Relaxed structures from a DFT study of Ti on Si's site at the Si core of the basal 30° Shockley partial in SiC (P63mc)

They can include metastable forms and reference structures, such as a clean host or a free molecule. Learned potentials proposed many of the starting structures, and made any amorphous part.

The defect in the perfect supercell (C448Si447Ti, charge -1, net moment 1 μB), relaxed in r2SCAN:
896
Lattice="18.6574 -20.1532 -1.5388 18.6574 20.1532 1.5388 0 0 12.3107" pbc="T T T"
Si 17.769 -17.63 0
C 17.767 -15.733 0
Si 15.992 -15.115 0
Si 21.323 -15.115 0
C 15.991 -13.225 0
C 21.323 -13.224 0
Si 14.215 -12.596 0
Si 19.546 -12.596 0
Si 24.876 -12.596 0
C 14.215 -10.701 0
C 19.546 -10.7 0
C 24.876 -10.701 0
Si 10.662 -10.078 0
Si 15.992 -10.078 0
Si 21.322 -10.078 0
Si 26.653 -10.078 0
C 10.663 -8.19 0
C 15.992 -8.188 0
C 21.322 -8.188 0
C 26.652 -8.189 0
Si 7.109 -7.558 -0.001
Si 12.439 -7.558 0
Si 17.769 -7.558 0
Si 23.099 -7.558 0
Si 28.429 -7.558 0
C 7.115 -5.665 -0.001
C 12.442 -5.664 0
C 17.77 -5.663 0
C 23.098 -5.663 0
C 28.427 -5.664 0
Si 5.337 -5.038 0
Si 10.664 -5.04 0
Si 15.993 -5.04 0
Si 21.322 -5.04 0
Si 26.652 -5.04 0
Si 31.983 -5.039 0
C 5.363 -3.15 -0.013
C 10.668 -3.151 -0.001
C 15.994 -3.151 0
C 21.322 -3.151 0
C 26.65 -3.151 0
C 31.976 -3.151 0
Si 3.579 -2.526 0.002
Si 8.89 -2.521 -0.001
Si 14.217 -2.52 0
Si 19.546 -2.52 0
Si 24.875 -2.52 0
Si 30.204 -2.52 0
C 3.565 -0.622 0.001
C 8.889 -0.625 0
C 14.217 -0.625 0
C 19.546 -0.625 0
C 24.875 -0.625 0
C 30.204 -0.625 0
C 35.54 -0.624 -0.002
Si 0.012 0.016 0.002
Si 5.335 -0.002 -0.001
Si 10.663 -0.002 0
Si 15.993 -0.002 0
Si 21.323 -0.001 0
Si 26.652 -0.001 0
Si 31.984 -0.003 0
C 18.579 16.947 1.426
Si 20.434 -17.632 1.538
C 15.103 -15.739 1.539
C 20.434 -15.733 1.54
Si 18.656 -15.115 1.54
C 13.326 -13.227 1.539
C 18.657 -13.224 1.539
C 23.989 -13.224 1.54
Si 16.88 -12.596 1.539
Si 22.211 -12.596 1.539
C 11.55 -10.702 1.539
C 16.88 -10.7 1.539
C 22.211 -10.7 1.539
Si 13.327 -10.078 1.539
Si 18.657 -10.078 1.539
Si 23.988 -10.078 1.539
C 7.998 -8.191 1.539
C 13.328 -8.189 1.539
C 18.657 -8.188 1.539
C 23.987 -8.189 1.539
C 29.317 -8.19 1.539
Si 9.774 -7.558 1.539
Si 15.104 -7.558 1.539
Si 20.434 -7.558 1.539
Si 25.764 -7.558 1.539
C 9.778 -5.664 1.539
C 15.106 -5.663 1.539
C 20.434 -5.663 1.539
C 25.763 -5.664 1.539
C 31.092 -5.664 1.539
Si 8 -5.04 1.539
Si 13.329 -5.04 1.539
Si 18.658 -5.04 1.539
Si 23.987 -5.04 1.539
Si 29.317 -5.04 1.539
C 8.008 -3.152 1.539
C 13.33 -3.151 1.539
C 18.658 -3.151 1.539
C 23.986 -3.151 1.539
C 29.313 -3.151 1.539
Si 6.229 -2.521 1.539
Si 11.553 -2.52 1.539
Si 16.882 -2.52 1.539
Si 22.21 -2.52 1.539
Si 27.539 -2.52 1.539
Si 32.871 -2.521 1.539
C 6.226 -0.624 1.539
C 11.553 -0.625 1.539
C 16.882 -0.625 1.539
C 22.21 -0.625 1.539
C 27.539 -0.625 1.539
C 32.87 -0.625 1.539
C 0.905 -0.466 1.54
Si 2.674 0.028 1.539
Si 7.998 -0.002 1.539
Si 13.328 -0.002 1.539
Si 18.658 -0.001 1.539
Si 23.987 -0.001 1.539
Si 29.318 -0.002 1.539
Si 34.655 -0.007 1.539
C 2.684 1.917 1.539
C 8 1.888 1.539
C 13.329 1.887 1.539
C 18.658 1.887 1.539
C 23.987 1.887 1.539
C 29.317 1.887 1.539
C 34.648 1.888 1.539
Si 4.45 2.53 1.539
Si 9.774 2.518 1.539
Si 15.104 2.518 1.539
Si 20.434 2.518 1.539
Si 25.765 2.518 1.539
Si 31.096 2.517 1.539
C 4.449 4.424 1.539
C 9.775 4.413 1.539
C 15.104 4.412 1.539
C 20.434 4.412 1.539
C 25.765 4.413 1.539
C 31.095 4.413 1.539
Si 7.997 5.037 1.539
Si 13.327 5.036 1.539
Si 18.658 5.037 1.539
Si 23.988 5.037 1.539
Si 29.319 5.036 1.539
C 7.996 6.926 1.539
C 13.326 6.924 1.539
C 18.657 6.924 1.539
C 23.988 6.925 1.539
C 29.318 6.926 1.539
Si 11.549 7.556 1.539
Si 16.88 7.556 1.539
Si 22.211 7.557 1.539
Si 27.542 7.557 1.539
C 16.88 9.448 1.539
C 22.212 9.45 1.539
C 11.548 9.45 1.539
C 27.542 9.451 1.539
Si 13.326 10.075 1.539
Si 18.658 10.076 1.539
Si 23.989 10.075 1.538
C 13.324 11.962 1.539
C 18.656 11.96 1.537
C 23.991 11.96 1.537
Si 15.103 12.594 1.539
Si 20.434 12.598 1.539
C 15.1 14.487 1.538
C 20.433 14.489 1.54
Si 18.644 15.104 1.521
Si 16.866 17.626 1.518
C 18.648 -18.241 1.551
Si 17.765 -17.625 3.081
C 17.765 -15.73 3.082
Si 15.99 -15.114 3.079
Si 21.322 -15.116 3.077
C 15.99 -13.224 3.078
C 21.323 -13.225 3.078
Si 14.215 -12.596 3.078
Si 19.546 -12.595 3.078
Si 24.877 -12.596 3.078
C 14.215 -10.701 3.078
C 19.546 -10.7 3.078
C 24.876 -10.701 3.078
Si 10.662 -10.078 3.078
Si 15.992 -10.078 3.078
Si 21.323 -10.078 3.078
Si 26.653 -10.078 3.078
C 10.663 -8.19 3.078
C 15.992 -8.188 3.078
C 21.322 -8.188 3.078
C 26.652 -8.189 3.078
Si 7.109 -7.558 3.078
Si 12.439 -7.558 3.078
Si 17.769 -7.558 3.078
Si 23.099 -7.558 3.078
Si 28.429 -7.558 3.078
C 7.115 -5.665 3.079
C 12.442 -5.664 3.078
C 17.77 -5.663 3.078
C 23.098 -5.663 3.078
C 28.427 -5.664 3.078
Si 5.337 -5.038 3.077
Si 10.664 -5.04 3.078
Si 15.993 -5.04 3.078
Si 21.322 -5.04 3.078
Si 26.652 -5.04 3.078
Si 31.983 -5.039 3.078
C 5.363 -3.15 3.091
C 10.668 -3.151 3.078
C 15.994 -3.151 3.078
C 21.322 -3.151 3.078
C 26.65 -3.151 3.078
C 31.976 -3.151 3.078
Si 3.579 -2.526 3.076
Si 8.89 -2.521 3.079
Si 14.217 -2.52 3.078
Si 19.546 -2.52 3.078
Si 24.875 -2.52 3.078
Si 30.204 -2.52 3.078
C 3.566 -0.622 3.078
C 8.889 -0.625 3.078
C 14.217 -0.625 3.078
C 19.546 -0.625 3.078
C 24.875 -0.625 3.078
C 30.204 -0.625 3.078
C 35.54 -0.623 3.08
Si 0.012 0.016 3.077
Si 5.335 -0.002 3.079
Si 10.663 -0.002 3.078
Si 15.993 -0.002 3.078
Si 21.323 -0.001 3.078
Si 26.652 -0.001 3.078
Si 31.984 -0.003 3.078
C 5.337 1.891 3.078
C 10.664 1.887 3.078
C 15.993 1.887 3.078
C 21.323 1.887 3.078
C 26.652 1.887 3.078
C 31.982 1.888 3.078
Si 7.11 2.518 3.078
Si 12.439 2.518 3.078
Si 17.77 2.518 3.078
Si 23.1 2.519 3.078
Si 28.43 2.518 3.078
Si 33.763 2.517 3.078
C 7.11 4.415 3.078
C 12.439 4.412 3.078
C 17.769 4.412 3.078
C 23.1 4.413 3.078
C 28.43 4.413 3.078
Si 5.332 5.04 3.078
Si 10.662 5.036 3.078
Si 15.992 5.036 3.078
Si 21.323 5.037 3.078
Si 26.654 5.037 3.078
Si 31.985 5.036 3.078
C 10.661 6.925 3.078
C 15.992 6.924 3.078
C 21.323 6.924 3.078
C 26.653 6.925 3.078
Si 8.884 7.557 3.078
Si 14.215 7.556 3.078
Si 19.546 7.557 3.078
Si 24.877 7.557 3.078
Si 30.207 7.556 3.078
C 14.214 9.449 3.078
C 19.546 9.449 3.078
C 24.877 9.45 3.078
C 8.883 9.451 3.078
Si 10.661 10.075 3.078
Si 15.991 10.075 3.078
Si 21.323 10.077 3.078
Si 26.654 10.075 3.078
C 15.989 11.96 3.078
C 21.324 11.962 3.078
Si 12.437 12.595 3.078
Si 17.767 12.596 3.078
Si 23.105 12.591 3.078
C 17.765 14.483 3.078
C 23.115 14.474 3.078
Si 15.993 15.116 3.078
Si 21.339 15.119 3.078
C 15.984 17.003 3.078
C 21.461 16.968 3.077
Ti 19.536 17.656 3.078
C 18.655 -18.264 4.617
Si 20.433 -17.637 4.615
C 15.101 -15.739 4.617
C 20.433 -15.739 4.616
Si 18.656 -15.114 4.618
C 13.326 -13.227 4.617
C 18.658 -13.224 4.617
C 23.988 -13.227 4.617
Si 16.881 -12.596 4.617
Si 22.211 -12.596 4.617
C 11.55 -10.702 4.617
C 16.881 -10.7 4.617
C 22.211 -10.7 4.617
Si 13.327 -10.078 4.617
Si 18.658 -10.077 4.617
Si 23.988 -10.078 4.617
C 7.998 -8.19 4.617
C 13.328 -8.189 4.617
C 18.657 -8.188 4.617
C 23.987 -8.189 4.617
C 29.316 -8.19 4.617
Si 9.774 -7.558 4.617
Si 15.104 -7.558 4.617
Si 20.434 -7.558 4.617
Si 25.764 -7.558 4.616
C 9.778 -5.664 4.617
C 15.106 -5.663 4.617
C 20.434 -5.663 4.616
C 25.763 -5.663 4.616
C 31.091 -5.665 4.617
Si 8 -5.039 4.617
Si 13.329 -5.04 4.617
Si 18.658 -5.04 4.616
Si 23.987 -5.04 4.616
Si 29.316 -5.04 4.617
C 8.01 -3.151 4.622
C 13.331 -3.151 4.617
C 18.658 -3.151 4.616
C 23.986 -3.151 4.616
C 29.312 -3.151 4.617
Si 6.234 -2.519 4.621
Si 11.553 -2.52 4.617
Si 16.882 -2.52 4.617
Si 22.21 -2.52 4.616
Si 27.539 -2.52 4.616
Si 32.858 -2.522 4.624
C 0.888 -0.627 4.618
C 6.227 -0.624 4.619
C 11.554 -0.625 4.617
C 16.882 -0.625 4.617
C 22.21 -0.625 4.616
C 27.539 -0.625 4.617
C 32.868 -0.625 4.618
Si 2.666 -0.006 4.611
Si 7.999 -0.001 4.618
Si 13.328 -0.002 4.617
Si 18.658 -0.001 4.617
Si 23.987 -0.001 4.616
Si 29.317 -0.002 4.617
Si 34.651 -0.003 4.615
C 2.666 1.888 4.616
C 8 1.888 4.617
C 13.329 1.887 4.617
C 18.658 1.887 4.617
C 23.987 1.887 4.616
C 29.317 1.887 4.617
C 34.646 1.89 4.619
Si 4.441 2.517 4.615
Si 9.774 2.518 4.617
Si 15.104 2.518 4.617
Si 20.435 2.518 4.617
Si 25.765 2.518 4.616
Si 31.096 2.517 4.617
C 4.443 4.415 4.616
C 9.775 4.413 4.617
C 15.104 4.412 4.617
C 20.435 4.412 4.616
C 25.765 4.413 4.617
C 31.094 4.413 4.617
Si 7.997 5.037 4.617
Si 13.327 5.036 4.617
Si 18.658 5.037 4.616
Si 23.988 5.037 4.616
Si 29.319 5.036 4.617
C 7.996 6.926 4.617
C 13.326 6.924 4.616
C 18.657 6.924 4.616
C 23.988 6.925 4.617
C 29.318 6.926 4.617
Si 11.55 7.556 4.617
Si 16.881 7.556 4.616
Si 22.211 7.557 4.617
Si 27.542 7.557 4.617
C 16.88 9.448 4.617
C 22.212 9.45 4.617
C 11.549 9.45 4.617
C 27.542 9.451 4.617
Si 13.326 10.075 4.617
Si 18.658 10.076 4.617
Si 23.989 10.075 4.617
C 13.324 11.962 4.617
C 18.656 11.96 4.618
C 23.991 11.96 4.619
Si 15.103 12.594 4.617
Si 20.434 12.598 4.616
C 15.1 14.488 4.617
C 20.433 14.489 4.616
Si 18.644 15.104 4.634
Si 16.865 17.626 4.638
C 18.578 16.948 4.73
Si 17.769 -17.636 6.155
C 17.767 -15.738 6.155
Si 15.991 -15.117 6.155
Si 21.321 -15.118 6.155
C 15.992 -13.226 6.155
C 21.323 -13.226 6.155
Si 14.215 -12.597 6.155
Si 19.546 -12.595 6.155
Si 24.876 -12.597 6.155
C 14.215 -10.701 6.155
C 19.546 -10.699 6.155
C 24.876 -10.701 6.155
Si 10.662 -10.078 6.156
Si 15.992 -10.078 6.155
Si 21.323 -10.077 6.155
Si 26.652 -10.078 6.155
C 10.663 -8.19 6.156
C 15.993 -8.189 6.155
C 21.322 -8.188 6.155
C 26.651 -8.19 6.155
Si 7.108 -7.557 6.155
Si 12.439 -7.558 6.156
Si 17.769 -7.558 6.155
Si 23.099 -7.558 6.155
Si 28.428 -7.559 6.155
C 7.11 -5.663 6.155
C 12.442 -5.664 6.156
C 17.77 -5.663 6.155
C 23.099 -5.663 6.155
C 28.426 -5.664 6.155
Si 5.33 -5.037 6.154
Si 10.664 -5.039 6.156
Si 15.993 -5.04 6.155
Si 21.323 -5.039 6.155
Si 26.651 -5.04 6.155
Si 31.978 -5.04 6.157
C 10.669 -3.151 6.157
C 15.995 -3.151 6.155
C 21.322 -3.151 6.155
C 26.648 -3.151 6.155
C 31.968 -3.152 6.16
C 5.336 -3.15 6.156
Si 3.553 -2.52 6.153
Si 8.892 -2.52 6.158
Si 14.218 -2.52 6.155
Si 19.546 -2.52 6.155
Si 24.874 -2.52 6.155
Si 30.199 -2.52 6.158
C 3.557 -0.625 6.155
C 8.89 -0.625 6.156
C 14.218 -0.625 6.155
C 19.546 -0.625 6.155
C 24.874 -0.625 6.155
C 30.202 -0.625 6.156
C 35.536 -0.626 6.156
Si 0.001 -0.004 6.153
Si 5.332 -0.003 6.155
Si 10.664 -0.002 6.156
Si 15.993 -0.002 6.155
Si 21.323 -0.001 6.155
Si 26.652 -0.001 6.155
Si 31.983 -0.002 6.156
C 5.332 1.888 6.155
C 10.665 1.887 6.156
C 15.994 1.887 6.155
C 21.323 1.887 6.155
C 26.652 1.887 6.155
C 31.981 1.888 6.156
Si 7.108 2.517 6.155
Si 12.44 2.518 6.156
Si 17.77 2.518 6.155
Si 23.1 2.518 6.155
Si 28.43 2.518 6.155
Si 33.76 2.517 6.156
C 7.108 4.413 6.155
C 12.439 4.412 6.155
C 17.769 4.412 6.155
C 23.1 4.412 6.155
C 28.429 4.413 6.155
Si 5.33 5.036 6.155
Si 10.662 5.036 6.155
Si 15.992 5.036 6.155
Si 21.323 5.037 6.155
Si 26.653 5.037 6.155
Si 31.983 5.036 6.156
C 10.661 6.925 6.155
C 15.992 6.923 6.155
C 21.323 6.924 6.155
C 26.653 6.925 6.155
Si 8.884 7.556 6.155
Si 14.214 7.555 6.155
Si 19.546 7.556 6.155
Si 24.877 7.557 6.156
Si 30.207 7.557 6.156
C 14.213 9.448 6.155
C 19.546 9.448 6.155
C 24.878 9.45 6.156
C 8.883 9.451 6.155
Si 10.661 10.075 6.155
Si 15.99 10.072 6.155
Si 21.323 10.076 6.155
Si 26.654 10.075 6.156
C 15.986 11.955 6.156
C 21.323 11.962 6.155
Si 12.437 12.595 6.155
Si 17.763 12.585 6.161
Si 23.099 12.597 6.154
C 17.755 14.463 6.17
C 23.101 14.49 6.154
Si 15.986 15.111 6.16
Si 21.32 15.118 6.151
C 15.96 17 6.171
C 21.324 17.004 6.154
Si 19.531 17.623 6.162
C 18.655 -18.264 7.694
Si 20.433 -17.637 7.695
C 15.101 -15.739 7.694
C 20.433 -15.739 7.694
Si 18.656 -15.114 7.693
C 13.326 -13.227 7.694
C 18.658 -13.224 7.693
C 23.988 -13.227 7.694
Si 16.881 -12.596 7.694
Si 22.211 -12.596 7.694
C 11.55 -10.702 7.694
C 16.881 -10.7 7.694
C 22.211 -10.7 7.694
Si 13.327 -10.078 7.694
Si 18.658 -10.077 7.694
Si 23.988 -10.078 7.694
C 7.997 -8.189 7.694
C 13.328 -8.189 7.694
C 18.657 -8.188 7.694
C 23.987 -8.189 7.694
C 29.315 -8.191 7.694
Si 9.773 -7.558 7.694
Si 15.104 -7.558 7.694
Si 20.434 -7.558 7.694
Si 25.764 -7.558 7.694
C 9.776 -5.663 7.694
C 15.106 -5.663 7.694
C 20.434 -5.663 7.694
C 25.763 -5.663 7.694
C 31.087 -5.666 7.694
Si 7.997 -5.038 7.694
Si 13.329 -5.04 7.694
Si 18.658 -5.04 7.694
Si 23.987 -5.039 7.694
Si 29.314 -5.04 7.694
C 8.001 -3.15 7.694
C 13.332 -3.151 7.694
C 18.658 -3.151 7.694
C 23.986 -3.151 7.694
C 29.307 -3.151 7.694
Si 6.221 -2.52 7.694
Si 11.556 -2.52 7.694
Si 16.882 -2.52 7.694
Si 22.21 -2.52 7.694
Si 27.536 -2.52 7.694
Si 32.865 -2.522 7.694
C 0.888 -0.625 7.694
C 6.223 -0.624 7.694
C 11.555 -0.625 7.694
C 16.882 -0.625 7.694
C 22.21 -0.625 7.694
C 27.538 -0.625 7.694
C 32.869 -0.626 7.694
Si 2.666 -0.004 7.694
Si 7.998 -0.002 7.694
Si 13.329 -0.002 7.694
Si 18.658 -0.001 7.694
Si 23.987 -0.001 7.694
Si 29.316 -0.001 7.694
Si 34.649 -0.004 7.694
C 2.666 1.888 7.694
C 7.998 1.888 7.694
C 13.329 1.887 7.694
C 18.658 1.887 7.694
C 23.987 1.887 7.694
C 29.316 1.888 7.694
C 34.647 1.888 7.694
Si 4.441 2.517 7.694
Si 9.774 2.518 7.694
Si 15.105 2.518 7.694
Si 20.435 2.518 7.694
Si 25.765 2.518 7.694
Si 31.094 2.518 7.694
C 4.442 4.414 7.694
C 9.774 4.413 7.694
C 15.104 4.412 7.694
C 20.435 4.412 7.694
C 25.764 4.413 7.694
C 31.093 4.414 7.694
Si 7.996 5.036 7.694
Si 13.327 5.036 7.694
Si 18.658 5.036 7.694
Si 23.988 5.037 7.694
Si 29.318 5.037 7.694
C 7.996 6.926 7.694
C 13.326 6.924 7.694
C 18.657 6.923 7.694
C 23.988 6.925 7.694
C 29.318 6.926 7.694
Si 11.549 7.556 7.694
Si 16.88 7.555 7.694
Si 22.211 7.557 7.694
Si 27.542 7.557 7.694
C 11.548 9.45 7.694
C 16.88 9.448 7.694
C 22.212 9.45 7.694
C 27.543 9.451 7.694
Si 13.325 10.074 7.694
Si 18.658 10.072 7.695
Si 23.988 10.077 7.694
C 13.323 11.961 7.695
C 18.658 11.955 7.697
C 23.989 11.964 7.694
Si 15.101 12.592 7.695
Si 20.433 12.596 7.693
C 15.094 14.485 7.697
C 20.432 14.489 7.693
Si 18.651 15.111 7.695
C 18.653 16.999 7.71
Si 16.875 17.629 7.696
Si 17.765 -17.625 9.229
C 17.765 -15.73 9.228
Si 15.991 -15.114 9.232
Si 21.322 -15.116 9.233
C 15.99 -13.224 9.233
C 21.323 -13.225 9.232
Si 14.215 -12.596 9.233
Si 19.546 -12.595 9.233
Si 24.876 -12.596 9.232
C 14.215 -10.701 9.233
C 19.546 -10.7 9.233
C 24.876 -10.701 9.233
Si 10.662 -10.078 9.233
Si 15.992 -10.078 9.233
Si 21.323 -10.078 9.233
Si 26.653 -10.078 9.233
C 10.663 -8.19 9.233
C 15.993 -8.189 9.233
C 21.322 -8.188 9.233
C 26.651 -8.189 9.233
Si 7.108 -7.557 9.233
Si 12.439 -7.558 9.233
Si 17.769 -7.558 9.233
Si 23.099 -7.558 9.233
Si 28.428 -7.559 9.233
C 7.11 -5.663 9.233
C 12.442 -5.664 9.233
C 17.77 -5.663 9.233
C 23.099 -5.663 9.233
C 28.426 -5.664 9.234
Si 5.33 -5.037 9.234
Si 10.664 -5.039 9.232
Si 15.993 -5.04 9.233
Si 21.323 -5.04 9.233
Si 26.651 -5.04 9.233
Si 31.978 -5.04 9.232
C 10.669 -3.151 9.231
C 15.995 -3.151 9.233
C 21.322 -3.151 9.233
C 26.648 -3.151 9.234
C 31.968 -3.152 9.229
C 5.336 -3.15 9.232
Si 3.553 -2.52 9.235
Si 8.892 -2.52 9.231
Si 14.218 -2.52 9.233
Si 19.546 -2.52 9.233
Si 24.874 -2.52 9.233
Si 30.199 -2.52 9.231
C 3.557 -0.625 9.233
C 8.89 -0.625 9.232
C 14.218 -0.625 9.233
C 19.546 -0.625 9.233
C 24.874 -0.625 9.233
C 30.202 -0.625 9.233
C 35.536 -0.626 9.233
Si 0.001 -0.004 9.236
Si 5.332 -0.003 9.233
Si 10.664 -0.002 9.232
Si 15.993 -0.002 9.233
Si 21.323 -0.001 9.233
Si 26.652 -0.001 9.233
Si 31.983 -0.002 9.233
C 5.332 1.888 9.233
C 10.664 1.887 9.233
C 15.994 1.887 9.233
C 21.323 1.887 9.233
C 26.652 1.887 9.233
C 31.981 1.888 9.232
Si 7.108 2.517 9.233
Si 12.44 2.518 9.233
Si 17.77 2.518 9.233
Si 23.1 2.518 9.233
Si 28.43 2.518 9.233
Si 33.76 2.517 9.233
C 7.108 4.413 9.233
C 12.439 4.412 9.233
C 17.769 4.412 9.233
C 23.1 4.412 9.233
C 28.429 4.413 9.233
Si 5.33 5.036 9.233
Si 10.662 5.036 9.233
Si 15.992 5.036 9.233
Si 21.323 5.037 9.233
Si 26.653 5.037 9.233
Si 31.983 5.036 9.233
C 10.661 6.925 9.233
C 15.992 6.923 9.233
C 21.323 6.924 9.233
C 26.653 6.925 9.233
Si 8.884 7.556 9.233
Si 14.215 7.556 9.233
Si 19.546 7.555 9.233
Si 24.876 7.557 9.233
Si 30.207 7.557 9.233
C 14.214 9.449 9.233
C 19.547 9.446 9.233
C 8.883 9.451 9.233
C 24.877 9.451 9.233
Si 10.66 10.075 9.233
Si 15.992 10.073 9.233
Si 21.323 10.076 9.233
Si 26.653 10.076 9.233
C 15.989 11.959 9.233
C 21.323 11.963 9.233
Si 12.435 12.594 9.233
Si 17.767 12.592 9.233
Si 23.099 12.597 9.233
C 17.763 14.483 9.233
C 23.1 14.49 9.233
Si 15.987 15.111 9.233
Si 21.32 15.115 9.233
C 15.982 16.999 9.233
C 21.324 17.003 9.233
Si 19.542 17.63 9.233
C 18.648 -18.241 10.759
Si 20.434 -17.632 10.773
C 15.103 -15.739 10.772
C 20.434 -15.733 10.771
Si 18.656 -15.115 10.771
C 13.326 -13.227 10.772
C 18.657 -13.224 10.771
C 23.989 -13.224 10.771
Si 16.88 -12.596 10.772
Si 22.211 -12.596 10.772
C 11.55 -10.702 10.772
C 16.88 -10.7 10.772
C 22.211 -10.7 10.772
Si 13.327 -10.078 10.772
Si 18.657 -10.078 10.772
Si 23.988 -10.078 10.772
C 7.998 -8.19 10.771
C 13.328 -8.189 10.772
C 18.657 -8.188 10.772
C 23.987 -8.189 10.772
C 29.316 -8.19 10.772
Si 9.774 -7.558 10.771
Si 15.104 -7.558 10.772
Si 20.434 -7.558 10.772
Si 25.764 -7.558 10.772
C 9.778 -5.664 10.771
C 15.106 -5.663 10.772
C 20.434 -5.663 10.772
C 25.763 -5.663 10.772
C 31.091 -5.665 10.772
Si 8 -5.039 10.771
Si 13.329 -5.04 10.772
Si 18.658 -5.04 10.772
Si 23.987 -5.04 10.772
Si 29.316 -5.04 10.772
C 8.01 -3.151 10.766
C 13.331 -3.151 10.772
C 18.658 -3.151 10.772
C 23.986 -3.151 10.772
C 29.312 -3.151 10.772
Si 6.234 -2.519 10.767
Si 11.553 -2.52 10.771
Si 16.882 -2.52 10.772
Si 22.21 -2.52 10.772
Si 27.539 -2.52 10.772
Si 32.858 -2.522 10.765
C 0.888 -0.627 10.771
C 6.227 -0.624 10.769
C 11.554 -0.625 10.772
C 16.882 -0.625 10.772
C 22.21 -0.625 10.772
C 27.539 -0.625 10.772
C 32.868 -0.625 10.771
Si 2.665 -0.006 10.777
Si 7.999 -0.001 10.771
Si 13.328 -0.002 10.772
Si 18.658 -0.001 10.772
Si 23.987 -0.001 10.772
Si 29.317 -0.002 10.772
Si 34.651 -0.003 10.774
C 2.666 1.888 10.773
C 8 1.888 10.771
C 13.329 1.887 10.772
C 18.658 1.887 10.772
C 23.987 1.887 10.772
C 29.317 1.887 10.772
C 34.646 1.89 10.77
Si 4.441 2.517 10.773
Si 9.774 2.518 10.771
Si 15.104 2.518 10.772
Si 20.435 2.518 10.772
Si 25.765 2.518 10.772
Si 31.096 2.517 10.772
C 4.443 4.415 10.772
C 9.775 4.413 10.772
C 15.104 4.412 10.772
C 20.435 4.412 10.772
C 25.764 4.413 10.772
C 31.094 4.413 10.772
Si 7.997 5.037 10.771
Si 13.327 5.036 10.772
Si 18.658 5.036 10.772
Si 23.988 5.037 10.772
Si 29.319 5.036 10.772
C 7.996 6.926 10.771
C 13.326 6.924 10.772
C 18.657 6.923 10.772
C 23.988 6.925 10.772
C 29.318 6.926 10.772
Si 11.549 7.556 10.772
Si 16.88 7.555 10.772
Si 22.211 7.557 10.772
Si 27.542 7.557 10.772
C 11.548 9.45 10.772
C 16.88 9.447 10.772
C 22.212 9.45 10.772
C 27.543 9.451 10.772
Si 13.325 10.074 10.772
Si 18.658 10.072 10.771
Si 23.988 10.077 10.772
C 13.323 11.961 10.771
C 18.658 11.955 10.769
C 23.989 11.964 10.772
Si 15.101 12.592 10.771
Si 20.433 12.596 10.773
C 15.094 14.485 10.769
C 20.432 14.489 10.773
Si 18.651 15.111 10.771
C 18.654 16.999 10.756
Si 16.875 17.629 10.771
C 5.337 1.891 12.311
C 10.664 1.887 12.311
C 15.993 1.887 12.311
C 21.323 1.887 12.311
C 26.652 1.887 12.311
C 31.982 1.888 12.311
Si 7.11 2.518 12.31
Si 12.439 2.518 12.311
Si 17.77 2.518 12.311
Si 23.1 2.518 12.311
Si 28.43 2.518 12.311
Si 33.763 2.517 12.311
C 7.11 4.415 12.31
C 12.439 4.412 12.311
C 17.769 4.412 12.311
C 23.1 4.412 12.311
C 28.43 4.413 12.311
Si 5.332 5.04 12.31
Si 10.662 5.036 12.311
Si 15.992 5.036 12.311
Si 21.323 5.037 12.311
Si 26.654 5.037 12.311
Si 31.985 5.036 12.311
C 10.661 6.925 12.311
C 15.992 6.923 12.311
C 21.323 6.924 12.311
C 26.654 6.925 12.311
Si 8.884 7.557 12.311
Si 14.214 7.555 12.311
Si 19.546 7.556 12.311
Si 24.877 7.557 12.31
Si 30.207 7.556 12.311
C 14.212 9.447 12.311
C 19.546 9.448 12.311
C 24.878 9.45 12.31
C 8.883 9.451 12.311
Si 10.66 10.075 12.311
Si 15.99 10.072 12.311
Si 21.323 10.076 12.311
Si 26.654 10.075 12.31
C 15.986 11.955 12.31
C 21.323 11.962 12.311
Si 12.437 12.595 12.311
Si 17.763 12.585 12.305
Si 23.099 12.597 12.312
C 17.755 14.463 12.296
C 23.101 14.49 12.312
Si 15.986 15.111 12.306
Si 21.32 15.118 12.315
C 15.96 16.999 12.296
C 21.324 17.004 12.312
Si 19.531 17.623 12.304
